Relaxed structures from a DFT study of the reaction Bi (adatom) + Ge (top layer) → Bi (top layer) + Ge (adatom) (an adatom's exchange into the top layer) on clean Si(001)-2×1, with its top layer of Ge

They can include metastable forms and reference structures, such as a clean host or a free molecule. Learned potentials proposed many of the starting structures, and made any amorphous part.

A slab (BiGe16H32Si96, net moment 1 μB), relaxed in r2SCAN+rVV10 with the first 64 atoms held:
145
Lattice="15.3748 0 0 0 15.3748 0 0 0 25" pbc="T T F"
H 1.922 0.789 6
H 5.766 0.789 6
H 9.609 0.789 6
H 13.453 0.789 6
H 1.922 3.055 6
H 5.766 3.055 6
H 9.609 3.055 6
H 13.453 3.055 6
H 1.922 4.633 6
H 5.766 4.633 6
H 9.609 4.633 6
H 13.453 4.633 6
H 1.922 6.899 6
H 5.766 6.899 6
H 9.609 6.899 6
H 13.453 6.899 6
H 1.922 8.476 6
H 5.766 8.476 6
H 9.609 8.476 6
H 13.453 8.476 6
H 1.922 10.742 6
H 5.766 10.742 6
H 9.609 10.742 6
H 13.453 10.742 6
H 1.922 12.32 6
H 5.766 12.32 6
H 9.609 12.32 6
H 13.453 12.32 6
H 1.922 14.586 6
H 5.766 14.586 6
H 9.609 14.586 6
H 13.453 14.586 6
Si 1.922 1.922 6.968
Si 5.766 1.922 6.968
Si 9.609 1.922 6.968
Si 13.453 1.922 6.968
Si 1.922 5.766 6.968
Si 5.766 5.766 6.968
Si 9.609 5.766 6.968
Si 13.453 5.766 6.968
Si 1.922 9.609 6.968
Si 5.766 9.609 6.968
Si 9.609 9.609 6.968
Si 13.453 9.609 6.968
Si 1.922 13.453 6.968
Si 5.766 13.453 6.968
Si 9.609 13.453 6.968
Si 13.453 13.453 6.968
Si 0 1.922 8.327
Si 3.844 1.922 8.327
Si 7.687 1.922 8.327
Si 11.531 1.922 8.327
Si 0 5.766 8.327
Si 3.844 5.766 8.327
Si 7.687 5.766 8.327
Si 11.531 5.766 8.327
Si 0 9.609 8.327
Si 3.844 9.609 8.327
Si 7.687 9.609 8.327
Si 11.531 9.609 8.327
Si 0 13.453 8.327
Si 3.844 13.453 8.327
Si 7.687 13.453 8.327
Si 11.531 13.453 8.327
Si 3.886 0.001 9.692
Si 7.663 0.003 9.693
Si 11.578 -0.001 9.683
Si 15.366 0.001 9.691
Si 3.855 3.842 9.677
Si 7.652 3.835 9.668
Si 11.547 3.841 9.678
Si 15.326 3.845 9.69
Si 3.875 7.687 9.685
Si 7.686 7.696 9.67
Si 11.583 7.69 9.682
Si 15.355 7.687 9.687
Si 3.856 11.531 9.684
Si 7.635 11.531 9.686
Si 11.547 11.532 9.683
Si 15.333 11.528 9.693
Si 1.944 0.011 10.989
Si 9.628 0.001 10.964
Si 1.908 3.828 10.975
Si 9.591 3.839 10.957
Si 1.931 7.679 10.99
Si 9.633 7.689 10.963
Si 1.913 11.523 10.983
Si 9.587 11.532 10.962
Si 5.774 0.013 11.137
Si 5.758 3.814 11.076
Si 13.422 3.838 11.115
Si 5.794 7.714 11.076
Si 13.47 7.689 11.122
Si 5.736 11.541 11.121
Si 13.429 11.532 11.121
Si 13.472 15.373 11.116
Si 1.939 1.929 12.336
Si 9.605 1.924 12.303
Si 1.797 5.746 12.306
Si 9.599 5.761 12.289
Si 1.903 9.596 12.327
Si 9.61 9.611 12.3
Si 1.917 13.451 12.311
Si 9.606 13.453 12.299
Si 5.823 5.765 12.389
Si 5.74 1.939 12.543
Si 13.452 1.916 12.51
Si 13.427 5.759 12.504
Si 5.779 9.61 12.511
Si 13.454 9.615 12.519
Si 5.756 13.459 12.527
Si 13.454 13.454 12.516
Si 3.806 5.784 13.566
Si 11.456 1.794 13.792
Si 0.064 2.058 13.79
Si 7.751 2.06 13.79
Si 0.013 5.624 13.811
Si 7.741 5.642 13.768
Si 11.437 5.89 13.781
Si 11.456 9.479 13.793
Si 3.786 9.577 13.806
Si 0.073 9.717 13.798
Si 7.764 9.75 13.793
Si 0.07 13.336 13.803
Si 7.759 13.333 13.792
Si 3.762 13.612 13.81
Si 11.456 13.582 13.791
Si 3.747 1.874 13.853
Ge 0.933 0.015 14.604
Ge 8.619 0.011 14.602
Ge 10.583 3.841 14.604
Ge 8.602 7.688 14.592
Ge 10.597 11.531 14.603
Ge 2.845 11.595 14.649
Ge 2.915 3.876 14.934
Ge 0.523 7.667 14.935
Ge 3.006 7.641 15.005
Ge 3.309 0.031 15.415
Ge 11 0.001 15.403
Ge 0.427 3.843 15.425
Ge 8.183 3.859 15.395
Ge 10.986 7.679 15.399
Ge 0.464 11.529 15.409
Ge 8.213 11.541 15.408
Bi 4.534 5.71 16.196

A slab (BiGe16H32Si96, net moment 1 μB), relaxed in r2SCAN+rVV10 with the first 64 atoms held:
145
Lattice="15.3748 0 0 0 15.3748 0 0 0 25" pbc="T T F"
H 1.922 0.789 6
H 5.766 0.789 6
H 9.609 0.789 6
H 13.453 0.789 6
H 1.922 3.055 6
H 5.766 3.055 6
H 9.609 3.055 6
H 13.453 3.055 6
H 1.922 4.633 6
H 5.766 4.633 6
H 9.609 4.633 6
H 13.453 4.633 6
H 1.922 6.899 6
H 5.766 6.899 6
H 9.609 6.899 6
H 13.453 6.899 6
H 1.922 8.476 6
H 5.766 8.476 6
H 9.609 8.476 6
H 13.453 8.476 6
H 1.922 10.742 6
H 5.766 10.742 6
H 9.609 10.742 6
H 13.453 10.742 6
H 1.922 12.32 6
H 5.766 12.32 6
H 9.609 12.32 6
H 13.453 12.32 6
H 1.922 14.586 6
H 5.766 14.586 6
H 9.609 14.586 6
H 13.453 14.586 6
Si 1.922 1.922 6.968
Si 5.766 1.922 6.968
Si 9.609 1.922 6.968
Si 13.453 1.922 6.968
Si 1.922 5.766 6.968
Si 5.766 5.766 6.968
Si 9.609 5.766 6.968
Si 13.453 5.766 6.968
Si 1.922 9.609 6.968
Si 5.766 9.609 6.968
Si 9.609 9.609 6.968
Si 13.453 9.609 6.968
Si 1.922 13.453 6.968
Si 5.766 13.453 6.968
Si 9.609 13.453 6.968
Si 13.453 13.453 6.968
Si 0 1.922 8.327
Si 3.844 1.922 8.327
Si 7.687 1.922 8.327
Si 11.531 1.922 8.327
Si 0 5.766 8.327
Si 3.844 5.766 8.327
Si 7.687 5.766 8.327
Si 11.531 5.766 8.327
Si 0 9.609 8.327
Si 3.844 9.609 8.327
Si 7.687 9.609 8.327
Si 11.531 9.609 8.327
Si 0 13.453 8.327
Si 3.844 13.453 8.327
Si 7.687 13.453 8.327
Si 11.531 13.453 8.327
Si 3.859 0 9.683
Si 7.636 0.002 9.68
Si 11.548 0.004 9.675
Si 15.328 0.001 9.682
Si 3.893 3.844 9.684
Si 7.673 3.844 9.685
Si 11.578 3.844 9.688
Si 15.358 3.844 9.686
Si 3.859 7.687 9.683
Si 7.636 7.685 9.68
Si 11.548 7.683 9.675
Si 15.328 7.686 9.682
Si 3.899 11.531 9.688
Si 7.674 11.531 9.688
Si 11.568 11.531 9.691
Si 15.359 11.531 9.688
Si 9.593 0.006 10.945
Si 9.593 7.681 10.945
Si 1.901 0 10.964
Si 1.943 3.844 10.963
Si 9.629 3.844 10.973
Si 1.901 7.688 10.964
Si 1.946 11.531 10.965
Si 9.624 11.531 10.986
Si 5.742 -0.001 11.119
Si 13.429 0.007 11.11
Si 5.789 3.844 11.119
Si 13.472 3.844 11.125
Si 5.742 7.689 11.118
Si 13.43 7.68 11.11
Si 5.794 11.531 11.131
Si 13.467 11.531 11.119
Si 1.918 1.922 12.299
Si 9.597 1.915 12.299
Si 1.918 5.766 12.3
Si 9.597 5.773 12.299
Si 1.925 9.609 12.302
Si 9.575 9.586 12.289
Si 1.925 13.454 12.302
Si 9.575 13.476 12.291
Si 5.761 1.922 12.513
Si 13.447 1.919 12.52
Si 5.761 5.766 12.512
Si 13.447 5.768 12.519
Si 5.778 9.6 12.525
Si 13.469 9.6 12.505
Si 5.778 13.462 12.524
Si 13.469 13.462 12.504
Si 11.451 9.609 13.747
Si 11.452 13.454 13.749
Si 0.071 1.789 13.794
Si 7.751 1.789 13.799
Si 3.767 2.051 13.791
Si 11.445 2.056 13.793
Si 3.767 5.638 13.791
Si 11.445 5.632 13.794
Si 0.07 5.894 13.793
Si 7.751 5.897 13.799
Si 0.079 9.476 13.797
Si 7.779 9.479 13.793
Si 3.777 9.74 13.793
Si 3.777 13.325 13.792
Si 0.079 13.582 13.796
Si 7.779 13.582 13.793
Ge 2.91 -0.002 14.602
Ge 0.932 3.842 14.601
Ge 8.616 3.843 14.592
Ge 2.91 7.691 14.603
Ge 0.936 11.529 14.606
Ge 10.524 0.056 14.654
Ge 10.524 7.632 14.653
Ge 8.282 11.53 14.893
Ge 10.81 11.531 14.972
Ge 0.528 0 15.409
Ge 3.314 3.845 15.404
Ge 10.996 3.844 15.401
Ge 0.528 7.683 15.41
Ge 8.139 7.691 15.431
Ge 3.321 11.532 15.406
Ge 8.139 15.37 15.431
Bi 9.475 11.53 17.333

A slab (BiGe16H32Si96, net moment 1 μB), relaxed in r2SCAN+rVV10 with the first 64 atoms held:
145
Lattice="15.3748 0 0 0 15.3748 0 0 0 25" pbc="T T F"
H 1.922 0.789 6
H 5.766 0.789 6
H 9.609 0.789 6
H 13.453 0.789 6
H 1.922 3.055 6
H 5.766 3.055 6
H 9.609 3.055 6
H 13.453 3.055 6
H 1.922 4.633 6
H 5.766 4.633 6
H 9.609 4.633 6
H 13.453 4.633 6
H 1.922 6.899 6
H 5.766 6.899 6
H 9.609 6.899 6
H 13.453 6.899 6
H 1.922 8.476 6
H 5.766 8.476 6
H 9.609 8.476 6
H 13.453 8.476 6
H 1.922 10.742 6
H 5.766 10.742 6
H 9.609 10.742 6
H 13.453 10.742 6
H 1.922 12.32 6
H 5.766 12.32 6
H 9.609 12.32 6
H 13.453 12.32 6
H 1.922 14.586 6
H 5.766 14.586 6
H 9.609 14.586 6
H 13.453 14.586 6
Si 1.922 1.922 6.968
Si 5.766 1.922 6.968
Si 9.609 1.922 6.968
Si 13.453 1.922 6.968
Si 1.922 5.766 6.968
Si 5.766 5.766 6.968
Si 9.609 5.766 6.968
Si 13.453 5.766 6.968
Si 1.922 9.609 6.968
Si 5.766 9.609 6.968
Si 9.609 9.609 6.968
Si 13.453 9.609 6.968
Si 1.922 13.453 6.968
Si 5.766 13.453 6.968
Si 9.609 13.453 6.968
Si 13.453 13.453 6.968
Si 0 1.922 8.327
Si 3.844 1.922 8.327
Si 7.687 1.922 8.327
Si 11.531 1.922 8.327
Si 0 5.766 8.327
Si 3.844 5.766 8.327
Si 7.687 5.766 8.327
Si 11.531 5.766 8.327
Si 0 9.609 8.327
Si 3.844 9.609 8.327
Si 7.687 9.609 8.327
Si 11.531 9.609 8.327
Si 0 13.453 8.327
Si 3.844 13.453 8.327
Si 7.687 13.453 8.327
Si 11.531 13.453 8.327
Si 3.868 0.004 9.676
Si 7.677 0.002 9.676
Si 3.851 3.844 9.68
Si 7.635 3.844 9.684
Si 11.549 3.844 9.692
Si 15.325 3.844 9.685
Si 3.868 7.683 9.676
Si 7.677 7.685 9.676
Si 11.597 7.69 9.693
Si 15.359 7.69 9.693
Si 3.845 11.531 9.676
Si 7.636 11.531 9.675
Si 11.566 11.531 9.684
Si 15.327 11.531 9.688
Si 11.597 15.372 9.693
Si 15.359 15.372 9.693
Si 9.598 11.531 10.938
Si 9.64 0.006 10.959
Si 1.899 3.844 10.966
Si 9.582 3.843 10.969
Si 1.932 7.702 10.985
Si 9.639 7.68 10.959
Si 1.896 11.531 10.972
Si 1.931 15.362 10.984
Si 5.777 0.029 11.072
Si 5.737 3.843 11.11
Si 13.435 3.843 11.131
Si 5.777 7.658 11.072
Si 5.737 11.531 11.092
Si 13.44 11.531 11.143
Si 13.484 7.707 11.156
Si 13.484 15.354 11.156
Si 1.921 1.923 12.301
Si 9.614 1.918 12.31
Si 1.92 5.764 12.3
Si 9.614 5.768 12.31
Si 1.94 9.624 12.319
Si 9.623 9.62 12.276
Si 1.939 13.44 12.316
Si 9.623 13.442 12.276
Si 5.703 9.572 12.433
Si 5.703 13.489 12.434
Si 5.749 1.924 12.5
Si 13.475 1.919 12.531
Si 5.749 5.762 12.5
Si 13.475 5.768 12.532
Si 13.49 9.639 12.581
Si 13.489 13.423 12.582
Si 7.701 9.624 13.656
Si 7.701 13.434 13.655
Si 3.769 1.789 13.793
Si 11.469 1.8 13.797
Si 0.095 2.042 13.816
Si 7.74 2.059 13.781
Si 0.095 5.644 13.816
Si 7.74 5.624 13.782
Si 3.768 5.897 13.792
Si 11.468 5.892 13.798
Si 3.77 9.528 13.759
Si 11.432 9.5 13.824
Si 3.768 13.533 13.756
Si 11.433 13.567 13.826
Si 0.14 9.785 13.869
Si 0.14 13.277 13.868
Ge 8.612 0.032 14.613
Ge 2.918 3.843 14.604
Ge 10.597 3.846 14.607
Ge 0.984 7.699 14.601
Ge 8.613 7.651 14.612
Ge 0.984 15.361 14.602
Ge 10.555 11.534 14.736
Ge 3.509 11.531 15.018
Ge 7.974 11.529 15.064
Ge 10.994 0.01 15.414
Ge 0.541 3.843 15.422
Ge 8.207 3.842 15.394
Ge 3.367 7.72 15.365
Ge 10.994 7.683 15.414
Ge 3.368 15.34 15.365
Ge 0.798 11.531 15.525
Bi 5.693 11.58 16.808

A slab (BiGe16H32Si96, net moment 1 μB), relaxed in r2SCAN+rVV10 with the first 64 atoms held:
145
Lattice="15.3748 0 0 0 15.3748 0 0 0 25" pbc="T T F"
H 1.922 0.789 6
H 5.766 0.789 6
H 9.609 0.789 6
H 13.453 0.789 6
H 1.922 3.055 6
H 5.766 3.055 6
H 9.609 3.055 6
H 13.453 3.055 6
H 1.922 4.633 6
H 5.766 4.633 6
H 9.609 4.633 6
H 13.453 4.633 6
H 1.922 6.899 6
H 5.766 6.899 6
H 9.609 6.899 6
H 13.453 6.899 6
H 1.922 8.476 6
H 5.766 8.476 6
H 9.609 8.476 6
H 13.453 8.476 6
H 1.922 10.742 6
H 5.766 10.742 6
H 9.609 10.742 6
H 13.453 10.742 6
H 1.922 12.32 6
H 5.766 12.32 6
H 9.609 12.32 6
H 13.453 12.32 6
H 1.922 14.586 6
H 5.766 14.586 6
H 9.609 14.586 6
H 13.453 14.586 6
Si 1.922 1.922 6.968
Si 5.766 1.922 6.968
Si 9.609 1.922 6.968
Si 13.453 1.922 6.968
Si 1.922 5.766 6.968
Si 5.766 5.766 6.968
Si 9.609 5.766 6.968
Si 13.453 5.766 6.968
Si 1.922 9.609 6.968
Si 5.766 9.609 6.968
Si 9.609 9.609 6.968
Si 13.453 9.609 6.968
Si 1.922 13.453 6.968
Si 5.766 13.453 6.968
Si 9.609 13.453 6.968
Si 13.453 13.453 6.968
Si 0 1.922 8.327
Si 3.844 1.922 8.327
Si 7.687 1.922 8.327
Si 11.531 1.922 8.327
Si 0 5.766 8.327
Si 3.844 5.766 8.327
Si 7.687 5.766 8.327
Si 11.531 5.766 8.327
Si 0 9.609 8.327
Si 3.844 9.609 8.327
Si 7.687 9.609 8.327
Si 11.531 9.609 8.327
Si 0 13.453 8.327
Si 3.844 13.453 8.327
Si 7.687 13.453 8.327
Si 11.531 13.453 8.327
Si 3.854 0.002 9.677
Si 7.662 0.004 9.676
Si 3.897 3.844 9.684
Si 7.68 3.844 9.68
Si 11.58 3.844 9.685
Si 15.357 3.844 9.692
Si 3.854 7.685 9.676
Si 7.663 7.683 9.676
Si 11.547 7.69 9.693
Si 15.308 7.69 9.693
Si 3.894 11.531 9.675
Si 7.686 11.531 9.676
Si 11.579 11.531 9.688
Si 15.339 11.531 9.684
Si 11.547 15.372 9.693
Si 15.309 15.372 9.694
Si 1.932 11.532 10.938
Si 1.892 0.007 10.96
Si 1.949 3.846 10.969
Si 9.633 3.843 10.966
Si 1.891 7.682 10.958
Si 9.6 7.7 10.983
Si 9.634 11.531 10.971
Si 9.599 15.361 10.985
Si 5.754 0.029 11.073
Si 5.795 3.844 11.11
Si 13.471 3.844 11.131
Si 5.754 7.658 11.072
Si 5.793 11.532 11.092
Si 13.466 11.531 11.144
Si 13.422 7.708 11.156
Si 13.421 15.355 11.157
Si 1.917 1.92 12.308
Si 9.61 1.923 12.301
Si 1.918 5.771 12.312
Si 9.61 5.764 12.302
Si 1.906 9.621 12.274
Si 9.592 9.622 12.314
Si 1.907 13.443 12.277
Si 9.589 13.439 12.317
Si 5.828 9.573 12.432
Si 5.826 13.489 12.435
Si 5.782 1.925 12.5
Si 13.43 1.92 12.532
Si 5.782 5.763 12.5
Si 13.431 5.769 12.532
Si 13.417 9.639 12.582
Si 13.415 13.423 12.582
Si 3.829 9.628 13.653
Si 3.829 13.436 13.658
Si 0.062 1.797 13.796
Si 7.762 1.789 13.792
Si 11.436 2.044 13.818
Si 3.79 2.063 13.779
Si 3.792 5.628 13.784
Si 11.436 5.646 13.816
Si 0.062 5.888 13.798
Si 7.761 5.898 13.795
Si 0.099 9.496 13.826
Si 7.763 9.528 13.754
Si 7.76 13.532 13.76
Si 0.098 13.562 13.826
Si 11.39 9.786 13.867
Si 11.389 13.279 13.868
Ge 2.917 0.036 14.611
Ge 0.934 3.842 14.606
Ge 8.611 3.843 14.605
Ge 2.919 7.656 14.612
Ge 10.545 7.701 14.6
Ge 10.544 15.364 14.601
Ge 0.978 11.529 14.739
Ge 8.02 11.528 15.019
Ge 3.559 11.53 15.066
Ge 0.537 0.007 15.413
Ge 3.324 3.843 15.394
Ge 10.989 3.845 15.422
Ge 0.539 7.679 15.413
Ge 8.162 7.723 15.367
Ge 8.161 15.341 15.366
Ge 10.729 11.531 15.521
Bi 5.838 11.484 16.811

A slab (BiGe16H32Si96, net moment 1 μB), relaxed in r2SCAN+rVV10 with the first 64 atoms held:
145
Lattice="15.3748 0 0 0 15.3748 0 0 0 25" pbc="T T F"
H 1.922 0.789 6
H 5.766 0.789 6
H 9.609 0.789 6
H 13.453 0.789 6
H 1.922 3.055 6
H 5.766 3.055 6
H 9.609 3.055 6
H 13.453 3.055 6
H 1.922 4.633 6
H 5.766 4.633 6
H 9.609 4.633 6
H 13.453 4.633 6
H 1.922 6.899 6
H 5.766 6.899 6
H 9.609 6.899 6
H 13.453 6.899 6
H 1.922 8.476 6
H 5.766 8.476 6
H 9.609 8.476 6
H 13.453 8.476 6
H 1.922 10.742 6
H 5.766 10.742 6
H 9.609 10.742 6
H 13.453 10.742 6
H 1.922 12.32 6
H 5.766 12.32 6
H 9.609 12.32 6
H 13.453 12.32 6
H 1.922 14.586 6
H 5.766 14.586 6
H 9.609 14.586 6
H 13.453 14.586 6
Si 1.922 1.922 6.968
Si 5.766 1.922 6.968
Si 9.609 1.922 6.968
Si 13.453 1.922 6.968
Si 1.922 5.766 6.968
Si 5.766 5.766 6.968
Si 9.609 5.766 6.968
Si 13.453 5.766 6.968
Si 1.922 9.609 6.968
Si 5.766 9.609 6.968
Si 9.609 9.609 6.968
Si 13.453 9.609 6.968
Si 1.922 13.453 6.968
Si 5.766 13.453 6.968
Si 9.609 13.453 6.968
Si 13.453 13.453 6.968
Si 0 1.922 8.327
Si 3.844 1.922 8.327
Si 7.687 1.922 8.327
Si 11.531 1.922 8.327
Si 0 5.766 8.327
Si 3.844 5.766 8.327
Si 7.687 5.766 8.327
Si 11.531 5.766 8.327
Si 0 9.609 8.327
Si 3.844 9.609 8.327
Si 7.687 9.609 8.327
Si 11.531 9.609 8.327
Si 0 13.453 8.327
Si 3.844 13.453 8.327
Si 7.687 13.453 8.327
Si 11.531 13.453 8.327
Si 3.896 0 9.686
Si 7.675 0 9.684
Si 15.359 0.001 9.683
Si 3.868 3.847 9.693
Si 7.645 3.845 9.692
Si 11.54 3.845 9.691
Si 15.327 3.843 9.683
Si 3.879 7.678 9.667
Si 7.676 7.686 9.676
Si 11.58 7.688 9.689
Si 15.359 7.685 9.678
Si 3.846 11.54 9.67
Si 7.657 11.531 9.685
Si 11.552 11.53 9.687
Si 15.324 11.533 9.682
Si 11.572 15.371 9.694
Si 1.944 0.002 10.962
Si 1.903 3.846 10.964
Si 9.586 3.853 10.989
Si 1.94 7.683 10.957
Si 9.623 7.672 10.975
Si 1.898 11.534 10.963
Si 9.601 11.52 10.99
Si 9.618 15.364 10.983
Si 5.795 0.01 11.121
Si 13.477 0 11.121
Si 13.433 3.842 11.115
Si 5.757 3.856 11.137
Si 5.773 7.658 11.076
Si 13.484 7.682 11.115
Si 13.437 11.533 11.122
Si 5.737 11.557 11.075
Si 1.925 1.923 12.299
Si 9.614 1.917 12.313
Si 1.926 5.769 12.303
Si 9.591 5.772 12.335
Si 1.933 9.606 12.288
Si 9.735 9.588 12.308
Si 9.63 13.437 12.325
Si 1.921 13.456 12.3
Si 5.709 9.609 12.388
Si 5.775 1.928 12.526
Si 13.453 1.923 12.515
Si 5.79 5.783 12.543
Si 13.454 5.76 12.509
Si 13.479 9.603 12.504
Si 5.753 13.454 12.511
Si 13.452 13.458 12.519
Si 7.726 9.633 13.566
Si 3.773 1.803 13.792
Si 11.462 1.804 13.803
Si 0.075 2.048 13.79
Si 7.767 2.082 13.813
Si 0.075 5.634 13.793
Si 3.78 5.905 13.789
Si 11.467 5.903 13.789
Si 3.791 9.488 13.767
Si 11.519 9.472 13.812
Si 0.095 9.731 13.779
Si 0.075 13.319 13.794
Si 7.746 13.421 13.802
Si 3.768 13.596 13.794
Si 11.458 13.56 13.798
Si 7.783 5.721 13.852
Ge 8.684 0.066 14.65
Ge 2.913 3.856 14.602
Ge 10.598 3.859 14.602
Ge 0.948 7.682 14.602
Ge 2.93 11.534 14.591
Ge 0.934 15.371 14.603
Ge 8.618 7.721 14.933
Ge 11.01 11.513 14.942
Ge 8.527 11.488 15.003
Ge 3.318 0.012 15.408
Ge 0.531 3.841 15.402
Ge 8.223 3.877 15.414
Ge 3.348 7.704 15.393
Ge 11.105 7.688 15.423
Ge 0.546 11.519 15.399
Ge 11.066 15.373 15.408
Bi 7 9.554 16.195

A slab (BiGe16H32Si96, net moment 1 μB), relaxed in r2SCAN+rVV10 with the first 64 atoms held:
145
Lattice="15.3748 0 0 0 15.3748 0 0 0 25" pbc="T T F"
H 1.922 0.789 6
H 5.766 0.789 6
H 9.609 0.789 6
H 13.453 0.789 6
H 1.922 3.055 6
H 5.766 3.055 6
H 9.609 3.055 6
H 13.453 3.055 6
H 1.922 4.633 6
H 5.766 4.633 6
H 9.609 4.633 6
H 13.453 4.633 6
H 1.922 6.899 6
H 5.766 6.899 6
H 9.609 6.899 6
H 13.453 6.899 6
H 1.922 8.476 6
H 5.766 8.476 6
H 9.609 8.476 6
H 13.453 8.476 6
H 1.922 10.742 6
H 5.766 10.742 6
H 9.609 10.742 6
H 13.453 10.742 6
H 1.922 12.32 6
H 5.766 12.32 6
H 9.609 12.32 6
H 13.453 12.32 6
H 1.922 14.586 6
H 5.766 14.586 6
H 9.609 14.586 6
H 13.453 14.586 6
Si 1.922 1.922 6.968
Si 5.766 1.922 6.968
Si 9.609 1.922 6.968
Si 13.453 1.922 6.968
Si 1.922 5.766 6.968
Si 5.766 5.766 6.968
Si 9.609 5.766 6.968
Si 13.453 5.766 6.968
Si 1.922 9.609 6.968
Si 5.766 9.609 6.968
Si 9.609 9.609 6.968
Si 13.453 9.609 6.968
Si 1.922 13.453 6.968
Si 5.766 13.453 6.968
Si 9.609 13.453 6.968
Si 13.453 13.453 6.968
Si 0 1.922 8.327
Si 3.844 1.922 8.327
Si 7.687 1.922 8.327
Si 11.531 1.922 8.327
Si 0 5.766 8.327
Si 3.844 5.766 8.327
Si 7.687 5.766 8.327
Si 11.531 5.766 8.327
Si 0 9.609 8.327
Si 3.844 9.609 8.327
Si 7.687 9.609 8.327
Si 11.531 9.609 8.327
Si 0 13.453 8.327
Si 3.844 13.453 8.327
Si 7.687 13.453 8.327
Si 11.531 13.453 8.327
Si 3.893 0 9.683
Si 7.681 0.001 9.69
Si 11.576 0.001 9.69
Si 15.353 0.003 9.693
Si 3.857 3.842 9.681
Si 7.636 3.841 9.683
Si 11.538 3.843 9.68
Si 15.336 3.837 9.672
Si 3.896 7.689 9.684
Si 7.663 7.69 9.68
Si 11.566 7.686 9.684
Si 15.372 7.694 9.673
Si 3.863 11.531 9.684
Si 7.65 11.527 9.694
Si 11.544 11.53 9.685
Si 15.326 11.531 9.686
Si 1.944 0.003 10.965
Si 9.635 0.009 10.987
Si 1.9 3.842 10.962
Si 9.584 3.834 10.968
Si 1.946 7.69 10.964
Si 9.613 7.681 10.97
Si 1.903 11.534 10.962
Si 9.603 11.513 10.989
Si 5.788 0 11.114
Si 13.465 0.01 11.136
Si 5.737 3.839 11.114
Si 13.441 3.82 11.086
Si 5.786 7.69 11.124
Si 13.481 7.708 11.085
Si 5.747 11.531 11.121
Si 13.425 11.54 11.121
Si 1.921 1.924 12.305
Si 9.63 1.932 12.329
Si 1.912 5.765 12.295
Si 9.49 5.756 12.284
Si 1.929 9.612 12.299
Si 9.593 9.58 12.326
Si 9.608 13.448 12.31
Si 1.922 13.454 12.299
Si 13.506 5.767 12.418
Si 5.769 1.918 12.508
Si 13.435 1.937 12.539
Si 5.755 5.758 12.506
Si 5.781 9.616 12.522
Si 13.474 9.609 12.511
Si 5.768 13.456 12.513
Si 13.446 13.457 12.528
Si 11.454 5.791 13.549
Si 3.776 1.793 13.793
Si 11.442 1.869 13.842
Si 0.068 2.059 13.794
Si 7.76 2.056 13.788
Si 0.061 5.64 13.789
Si 7.725 5.625 13.805
Si 3.761 5.888 13.78
Si 3.779 9.481 13.79
Si 11.476 9.568 13.799
Si 0.085 9.747 13.796
Si 7.78 9.714 13.794
Si 0.075 13.33 13.793
Si 7.76 13.35 13.797
Si 3.772 13.583 13.79
Si 11.451 13.604 13.812
Ge 0.934 0.009 14.603
Ge 8.63 0.02 14.596
Ge 2.904 3.84 14.605
Ge 0.931 7.689 14.602
Ge 2.915 11.531 14.602
Ge 10.527 11.588 14.657
Ge 10.645 3.89 14.902
Ge 10.824 7.618 15.044
Ge 3.316 0 15.403
Ge 11.004 0.032 15.413
Ge 8.123 3.841 15.416
Ge 0.509 3.852 15.407
Ge 3.319 7.681 15.397
Ge 0.531 11.54 15.41
Ge 8.143 11.54 15.391
Bi 8.06 7.667 15.504
Ge 12.021 5.665 16.04
